Relaxed structures from a DFT study of the aqueous cleavage of the Si-O bond of SiF3-OB(OH)3⁻ (a cluster model of borosilicate glass) by HF2⁻; 3 further explicit waters

They can include metastable forms and fragments. Learned potentials proposed many of the starting structures.

The reactants' complex (1 B, 5 F, 10 H, 7 O and 1 Si atoms, charge -2, singlet), relaxed in B3LYP-D4 in a continuum of water:
24
pbc="F F F"
O 0.792 0.528 -2.288
B 0.736 -0.435 -1.233
O -0.729 -0.586 -0.767
O 1.229 -1.738 -1.623
O 1.534 -0.019 -0.048
Si 1.633 0.6 1.375
F 2.799 1.686 1.462
F 0.333 1.354 1.901
F 2 -0.462 2.506
F -0.985 -1.647 1.429
F -2.069 1.472 -0.506
O 0.909 -3.36 0.664
O -2.838 0.279 1.794
O 0.012 2.939 -1.009
H 0.573 1.424 -1.959
H -0.838 -1.071 0.148
H 0.773 -2.064 -2.41
H -1.275 0.29 -0.7
H 0.204 -2.791 1.054
H 1.105 -2.897 -0.179
H -2.625 0.796 0.983
H -2.187 -0.461 1.759
H -0.247 3.693 -1.56
H -0.84 2.468 -0.791

The products' complex (1 B, 5 F, 10 H, 7 O and 1 Si atoms, charge -2, singlet), relaxed in B3LYP-D4 in a continuum of water:
24
pbc="F F F"
O 2.996 1.648 0.808
B 2.026 0.663 0.391
O 0.618 1.08 1.033
O 2.319 -0.645 0.955
O 1.869 0.617 -1.037
Si -1.971 -1.011 -0.776
F -0.524 -0.611 -1.605
F -2.473 0.649 -0.891
F -3.401 -1.393 0.066
F -1.467 -2.662 -0.725
F -2.743 -1.314 -2.261
O 1.197 -3.01 0.013
O -1.141 -0.694 0.752
O -0.891 2.777 -0.375
H 2.879 2.48 0.328
H 0.188 1.846 0.56
H 2.41 -0.617 1.917
H 1.059 0.133 -1.286
H 1.543 -2.148 0.341
H 0.264 -2.838 -0.222
H -1.742 -0.732 1.508
H -0.092 0.322 0.942
H -1.403 3.412 0.149
H -1.52 2.048 -0.584

An intermediate (1 B, 5 F, 10 H, 7 O and 1 Si atoms, charge -2, singlet), relaxed in B3LYP-D4 in a continuum of water:
24
pbc="F F F"
O -0.749 -2.664 0.885
B -0.793 -1.561 -0.039
O -1.525 -0.364 0.728
O -1.626 -1.906 -1.157
O 0.549 -1.085 -0.379
Si 1.286 -0.266 -1.574
F 2.823 -0.543 -0.928
F 1.556 1.355 -1.424
F 1.75 -1.015 -2.957
F -0.193 0.144 -2.384
F -0.227 0.769 2.494
O -1.852 1.778 -0.846
O 1.859 -0.833 2.144
O 0.201 2.725 0.778
H -0.087 -2.516 1.574
H -1.754 0.399 0.122
H -1.474 -1.281 -1.882
H 1.651 -1.019 1.207
H -1.333 1.381 -1.572
H -1.178 2.261 -0.308
H 1.126 -0.217 2.391
H -0.977 0.064 1.497
H 0.877 2.381 0.17
H 0.089 2.012 1.461

An intermediate (1 B, 5 F, 10 H, 7 O and 1 Si atoms, charge -2, singlet), relaxed in B3LYP-D4 in a continuum of water:
24
pbc="F F F"
O -1.676 -0.506 -1.783
B -0.307 -0.721 -1.447
O 0.473 0.726 -2.016
O 0.272 -1.755 -2.253
O -0.004 -0.753 -0.059
Si 1.475 -0.871 0.797
F 0.662 -1.467 2.156
F 2.892 -0.776 1.735
F 1.862 -2.423 0.232
F -0.048 2.402 -0.183
F 2.388 -0.169 -0.501
O 1.131 0.916 1.426
O -2.595 1.627 -0.005
O -2.182 -0.679 1.51
H -2.067 0.211 -1.247
H 0.217 1.468 -1.377
H 0.967 -2.208 -1.752
H -1.865 -0.627 2.423
H 0.647 1.551 0.775
H 1.411 0.559 -1.779
H -1.671 1.977 -0.036
H 1.923 1.372 1.753
H -2.553 0.909 0.665
H -1.352 -0.763 0.963

An intermediate (1 B, 5 F, 10 H, 7 O and 1 Si atoms, charge -2, singlet), relaxed in B3LYP-D4 in a continuum of water:
24
pbc="F F F"
O -1.324 -1.002 -2.163
B -0.056 -0.82 -1.527
O 0.251 0.694 -1.657
O 1.008 -1.589 -2.088
O -0.139 -1.069 -0.024
Si 1.244 -0.845 1.251
F 0.528 -2.118 2.11
F 2.466 -0.706 2.411
F 2.168 -1.969 0.344
F -1.662 2.025 -0.923
F 0.23 0.256 2.069
O 1.881 0.493 0.298
O -0.459 2.845 1.327
O -2.526 0.046 0.594
H -1.521 -1.942 -2.268
H -0.57 1.283 -1.375
H 1.647 -1.844 -1.4
H -1.016 -0.734 0.311
H 2.789 0.341 0.002
H 0.97 0.834 -0.95
H -0.922 2.628 0.484
H -0.144 1.974 1.635
H -2.542 0.381 1.503
H -2.301 0.837 0.035

An intermediate (1 B, 5 F, 10 H, 7 O and 1 Si atoms, charge -2, singlet), relaxed in B3LYP-D4 in a continuum of water:
24
pbc="F F F"
O 1.994 0.997 -1.739
B 1.283 -0.193 -1.338
O 1.845 -0.863 -0.136
O 1.244 -1.087 -2.486
O -0.159 0.166 -0.92
Si -0.963 1.672 -0.234
F -2.449 0.976 -0.61
F 0.563 2.253 0.229
F -0.843 2.416 -1.742
F -2.437 -1.1 1.775
F -1.715 3.036 0.424
O -1.059 0.851 1.408
O -1.547 -2.077 -0.427
O 1.31 0.046 2.297
H 1.839 1.691 -1.079
H 2.763 -1.123 -0.295
H 0.963 -1.973 -2.223
H -0.688 -0.667 -0.769
H -0.172 0.592 1.793
H -1.697 0.016 1.55
H -1.929 -1.792 0.456
H -0.922 -2.788 -0.219
H 1.198 -0.723 2.875
H 1.58 -0.327 1.409
